Relaxed surfaces of GaCrO4 (Cmcm)

Miller indices refer to the conventional cell with roughly a = 5.5 Å, b = 8.2 Å, c = 6.0 Å. A slab's termination, or an adsorbate's site, needn't be the most stable one. Unless it was free, the lattice is the bulk crystal's, which may come from another functional.

A (111) slab (12 Cr, 12 Ga and 48 O atoms), relaxed in r2SCAN:
72
Lattice="4.8514 0 0 -1.5335 15.1425 0 0 0 25.1994" pbc="T T F"
O -0.859 13.111 7.053
O 2.386 5.378 7.221
O 3.134 10.512 7.905
O 1.375 14.735 7.947
O 1.32 3.177 8.125
O -0.194 6.859 8.052
Ga 3.094 14.271 8.132
Cr -0.72 11.86 8.243
Cr 2.253 4.495 8.496
O 0.615 0.651 8.832
O 2.614 8.155 9.019
O 3.867 4.152 9.1
Ga 1.847 9.951 9.096
O 0.872 11.634 9.054
Ga -0.08 2.377 9.23
Cr -0.683 7.691 9.269
Cr 2.308 0.285 9.423
O 0.209 9.061 9.467
O 3.244 12.924 9.495
O 3.104 1.743 9.732
O 1.478 5.339 9.673
Ga 1.748 12.463 10.62
O -0.616 6.725 10.732
Ga -0.047 4.838 10.779
O 2.402 10.512 10.84
O 1.055 14.294 10.778
O 0.594 2.988 10.904
O 3.185 4.275 11.73
O 0.135 11.816 11.666
O 4.778 0.511 11.79
O 1.611 8.039 11.79
Cr 2.384 9.424 12.223
Cr 0.642 1.892 12.332
O 2.588 13.028 12.361
O 0.829 5.478 12.455
Ga 0.003 7.241 12.601
Ga 1.661 14.813 12.6
O -0.824 9.004 12.745
O 2.267 1.455 12.84
Cr -0.638 12.592 12.868
Cr 2.472 5.058 12.977
O 3.244 6.444 13.411
O 0.077 13.972 13.411
O -0.131 2.667 13.535
O 1.67 10.208 13.47
O -0.591 11.495 14.297
O 3.8 0.189 14.423
O 2.453 3.971 14.361
Ga 0.05 9.645 14.42
O 0.62 7.758 14.469
Ga 3.107 2.021 14.581
O 3.378 9.143 15.528
O 1.751 12.739 15.469
O 1.611 1.559 15.706
O -0.205 5.423 15.733
Cr 2.547 14.198 15.778
Cr 0.687 6.792 15.932
Ga 0.083 12.106 15.97
O 3.984 2.849 16.147
Ga 3.008 4.533 16.105
O 0.988 10.33 16.1
O 2.241 6.329 16.182
O -0.612 13.832 16.368
Cr 2.602 9.987 16.704
Cr 0.724 2.623 16.958
Ga 1.76 0.212 17.068
O 0.197 7.624 17.149
O 3.535 11.305 17.075
O 1.721 3.971 17.296
O 1.946 14.891 17.254
O 2.469 9.104 17.978
O 0.862 1.372 18.148

A (111) slab (6 Cr, 6 Ga and 24 O atoms, net moment 2.4 μB), relaxed in r2SCAN with the first 12 atoms held:
36
Lattice="4.8514 0 0 1.6589 7.5712 0 0 0 24.218" pbc="T T F"
O 2.279 0.85 10.786
Ga 1.659 2.745 10.783
O 1.039 4.64 10.78
O 4.896 2.173 11.768
O 3.273 5.948 11.782
Cr 4.006 7.355 12.201
O 2.522 3.366 12.47
Ga 1.659 5.158 12.603
O 5.647 6.951 12.736
Cr 4.163 2.962 13.005
O 1.614 0.572 13.438
O 4.896 4.369 13.423
O 3.012 7.202 7.107
O 3.967 3.834 7.212
Ga 3.257 5.489 7.493
O 3.27 1.286 8.047
O 1.543 5.006 8.118
Cr 4.042 2.667 8.481
Ga 1.66 0.442 8.755
O 0.801 2.196 9.044
O 4.161 6.111 9.125
Cr 5.779 5.759 9.461
O 1.75 7.144 9.666
O 3.263 3.315 9.776
Ga 0.015 0.004 14.438
O 4.158 1.866 14.409
O 2.284 5.66 14.493
O 4.986 7.022 15.5
O 1.503 3.378 15.91
Cr 2.42 4.75 15.976
O 0.873 0.744 16.101
Ga 4.74 2.435 16.121
O 3.957 4.208 16.208
Cr 2.568 0.444 16.587
O 2.041 5.674 17.183
O 3.447 1.72 17.29

A (010) slab (6 Cr, 6 Ga and 24 O atoms), relaxed in r2SCAN:
36
Lattice="5.5656 0 0 0 6.0448 0 0 0 26.2018" pbc="T T F"
O 1.432 4.355 7.098
O 4.13 4.355 7.098
Cr 2.781 4.358 8.062
Ga 5.564 4.512 8.258
O 5.564 0.153 8.849
O 2.781 5.646 9.044
O 2.781 3.077 9.058
O 5.564 3.04 9.281
Cr 5.564 1.463 9.955
O 1.516 1.402 10.927
O 4.046 1.402 10.927
Ga 2.781 2.905 11.092
Ga 2.781 5.97 11.112
O 1.508 4.457 11.214
O 4.053 4.457 11.214
Cr 5.564 4.443 12.164
O 5.564 3.058 13.034
O 2.781 0.036 13.101
O 2.781 2.792 13.074
O 5.564 5.814 13.062
Cr 2.781 1.421 13.972
O 1.271 1.434 14.922
O 4.291 1.434 14.922
Ga 5.564 2.947 15.024
Ga 5.564 5.927 15.045
O 1.263 4.424 15.209
O 4.299 4.424 15.209
Cr 2.781 4.484 16.181
O 2.781 0.017 16.855
O 5.564 0.054 17.078
O 5.564 2.623 17.092
O 2.781 3.175 17.287
Ga 2.781 1.489 17.878
Cr 5.564 1.336 18.074
O 1.347 1.332 19.038
O 4.214 1.332 19.038

A (011) slab (10 Cr, 10 Ga and 40 O atoms), relaxed in r2SCAN:
60
Lattice="5.5656 0 0 0 9.9854 0 0 0 26.1285" pbc="T T F"
O 0 0.733 6.341
O 1.38 8.216 6.913
O 4.186 8.216 6.913
O 0 5.833 7.1
Cr 0 7.48 7.468
Cr 0 1.17 7.83
Ga 2.783 9.007 8.012
O 0 2.844 8.142
Ga 0 4.591 8.494
O 1.491 0.432 8.59
O 4.074 0.432 8.59
O 0 7.628 9.065
O 2.783 7.831 9.414
O 2.783 2.944 9.453
O 1.269 5.301 9.636
O 4.297 5.301 9.636
Ga 2.783 1.2 9.838
Cr 2.783 4.515 10.216
Ga 0 6.385 10.725
Cr 2.783 8.213 11.097
O 2.783 9.928 11.164
O 1.276 7.446 11.739
O 4.29 7.446 11.739
O 1.357 2.213 11.932
O 4.208 2.213 11.932
O 2.783 4.594 11.892
O 0 4.907 12.038
O 0 9.863 11.992
Cr 0 1.431 12.479
Ga 2.783 3.166 13.067
Ga 0 8.16 13.067
Cr 0 4.903 13.658
O 0 1.426 14.099
O 0 6.457 14.143
O 2.783 1.739 14.243
O 1.358 4.122 14.205
O 4.208 4.122 14.205
O 1.276 8.873 14.395
O 4.29 8.873 14.395
O 2.783 6.391 14.967
Cr 2.783 8.106 15.036
Ga 0 9.932 15.41
Cr 2.783 1.816 15.92
Ga 2.783 5.129 16.289
O 1.269 1.029 16.5
O 4.296 1.029 16.5
O 2.783 3.387 16.681
O 2.783 8.485 16.72
O 0 8.687 17.068
O 1.491 5.896 17.539
O 4.074 5.896 17.539
Ga 0 1.737 17.643
O 0 3.485 17.99
Ga 2.783 7.305 18.118
Cr 0 5.159 18.299
Cr 0 8.832 18.665
O 0 0.494 19.035
O 1.38 8.096 19.219
O 4.186 8.096 19.219
O 0 5.598 19.788
